Relaxed structures from a DFT study of a free-standing (110) film of 8 cation layers cut from polar orthorhombic (Pca21) ZrO2; polar axis c, with 3 × (O replaced by NH) on each face per 37 Å² cell

They can include metastable forms, forms that only their symmetry keeps from distorting, and reference structures, such as a clean host or a free molecule. Many lattices were held, and may come from another functional. Learned potentials proposed many of the starting structures, and made any amorphous part.

A film (6 H, 6 N, 26 O and 16 Zr atoms), relaxed in r2SCAN+rVV10:
54
Lattice="5.0847 0 0 0 7.3097 0 0 0 31.3" pbc="T T F"
H 2.305 3.334 6.975
H 1.092 2.241 7.074
N 1.621 2.924 7.602
H 4.24 5.328 8.449
N 4.93 5.335 9.195
Zr 1.186 3.62 9.523
O 2.314 5.408 9.69
O 0.211 1.653 9.751
Zr 0.994 7.032 9.882
O 2.849 3.112 10.622
Zr 3.743 5.233 11.117
O 2.508 0.125 11.323
Zr 3.974 1.631 11.429
O 0.218 3.807 11.52
N 5.037 6.877 11.537
O 2.913 4.821 12.965
O 0.1 1.737 13.058
Zr 1.319 0.016 13.214
O 2.624 1.965 13.212
Zr 1.261 3.599 13.37
O 0.508 5.526 13.862
O 3.094 7.059 14.38
Zr 3.828 1.714 14.907
Zr 3.817 5.261 14.982
O 0.009 3.386 15.086
O 0.543 0.57 15.189
O 2.547 3.591 15.239
O 3.076 1.237 16.711
O 0.009 5.505 16.668
O 2.564 5.716 16.818
Zr 1.28 3.832 16.931
Zr 1.292 0.083 16.985
O 0.548 2.045 17.529
O 3.051 3.581 18.063
Zr 3.833 5.506 18.528
Zr 3.835 1.78 18.7
O 0.056 7.167 18.657
O 2.631 0.047 18.846
O 0.403 4.276 18.932
Zr 1.384 0.227 20.441
N 2.508 2.184 20.43
O 2.787 5.275 20.39
O 5.031 1.72 20.567
Zr 1.218 3.825 20.793
O 0.249 5.935 21.107
Zr 3.604 2.023 22.122
O 2.475 0.077 22.161
O 4.877 3.706 22.233
Zr 3.724 5.603 22.223
N 2.467 3.841 22.765
N 4.653 0.147 23.388
H 1.667 3.841 23.394
H 0.581 0.123 23.52
H 4.26 0.266 24.325

A film (6 H, 6 N, 26 O and 16 Zr atoms), relaxed in r2SCAN+rVV10:
54
Lattice="5.0847 0 0 0 7.3097 0 0 0 31.4" pbc="T T F"
H 2.311 3.33 7.018
H 1.116 2.22 7.136
N 1.639 2.915 7.654
H 4.266 5.314 8.507
N 4.955 5.321 9.253
Zr 1.21 3.605 9.578
O 2.339 5.393 9.75
O 0.238 1.638 9.809
Zr 1.02 7.017 9.945
O 2.875 3.097 10.676
Zr 3.769 5.217 11.176
O 2.533 0.112 11.383
Zr 3.998 1.618 11.486
O 0.243 3.793 11.577
N 5.061 6.863 11.597
O 2.937 4.807 13.023
O 0.122 1.726 13.117
Zr 1.342 0.006 13.273
O 2.646 1.954 13.27
Zr 1.283 3.588 13.429
O 0.532 5.515 13.922
O 3.117 7.049 14.436
Zr 3.85 1.704 14.965
Zr 3.838 5.251 15.037
O 0.03 3.376 15.144
O 0.565 0.56 15.247
O 2.568 3.581 15.297
O 0.029 5.497 16.726
O 3.098 1.228 16.769
O 2.584 5.708 16.875
Zr 1.312 0.076 17.045
Zr 1.3 3.825 16.988
O 0.568 2.037 17.587
O 3.07 3.573 18.121
Zr 3.852 5.498 18.584
O 0.075 7.16 18.715
Zr 3.856 1.774 18.758
O 2.65 0.04 18.903
O 0.421 4.268 18.99
O 2.806 5.268 20.447
Zr 1.405 0.219 20.499
N 2.529 2.177 20.488
O 5.052 1.712 20.625
Zr 1.237 3.817 20.85
O 0.269 5.927 21.164
O 2.494 0.069 22.219
Zr 3.625 2.015 22.181
O 4.897 3.698 22.292
Zr 3.744 5.595 22.28
N 2.487 3.834 22.822
N 4.673 0.137 23.446
H 1.687 3.834 23.452
H 0.6 0.113 23.579
H 4.278 0.255 24.382

A film (6 H, 6 N, 26 O and 16 Zr atoms), relaxed in r2SCAN+rVV10:
54
Lattice="5.0847 0 0 0 7.3097 0 0 0 31.4" pbc="T T F"
H 1.497 2.402 7.025
H 2.388 3.775 7.078
N 1.792 3.161 7.624
H 4.623 1.782 8.749
O 5.011 5.302 9.399
N 0.118 1.617 9.581
Zr 1.228 3.66 9.566
O 2.4 5.432 9.682
Zr 1.008 6.974 9.946
O 2.818 3.117 10.702
Zr 3.77 5.211 11.159
O 2.469 0.152 11.371
Zr 3.972 1.626 11.476
O 0.203 3.756 11.571
N 5.009 6.901 11.594
O 2.906 4.834 12.992
O 0.091 1.731 13.116
Zr 1.307 0.017 13.265
O 2.615 1.962 13.275
Zr 1.262 3.593 13.418
O 0.498 5.519 13.898
O 3.078 7.058 14.438
Zr 3.825 1.715 14.96
Zr 3.818 5.266 15.029
O 0.011 3.382 15.135
O 0.526 0.556 15.243
O 2.548 3.603 15.283
O 0.005 5.5 16.717
O 3.063 1.243 16.762
O 2.561 5.716 16.873
Zr 1.288 0.081 17.036
Zr 1.277 3.83 16.98
O 0.538 2.044 17.576
O 3.045 3.58 18.115
Zr 3.828 5.504 18.579
O 0.052 7.166 18.706
Zr 3.831 1.78 18.751
O 2.628 0.047 18.897
O 0.398 4.273 18.982
O 2.78 5.274 20.441
Zr 1.38 0.224 20.492
N 2.503 2.183 20.481
O 5.026 1.717 20.618
Zr 1.212 3.823 20.843
O 0.242 5.934 21.156
O 2.469 0.075 22.212
Zr 3.599 2.021 22.173
O 4.871 3.705 22.283
Zr 3.718 5.6 22.274
N 2.462 3.839 22.816
N 4.648 0.143 23.439
H 1.661 3.84 23.445
H 0.575 0.119 23.571
H 4.254 0.262 24.375
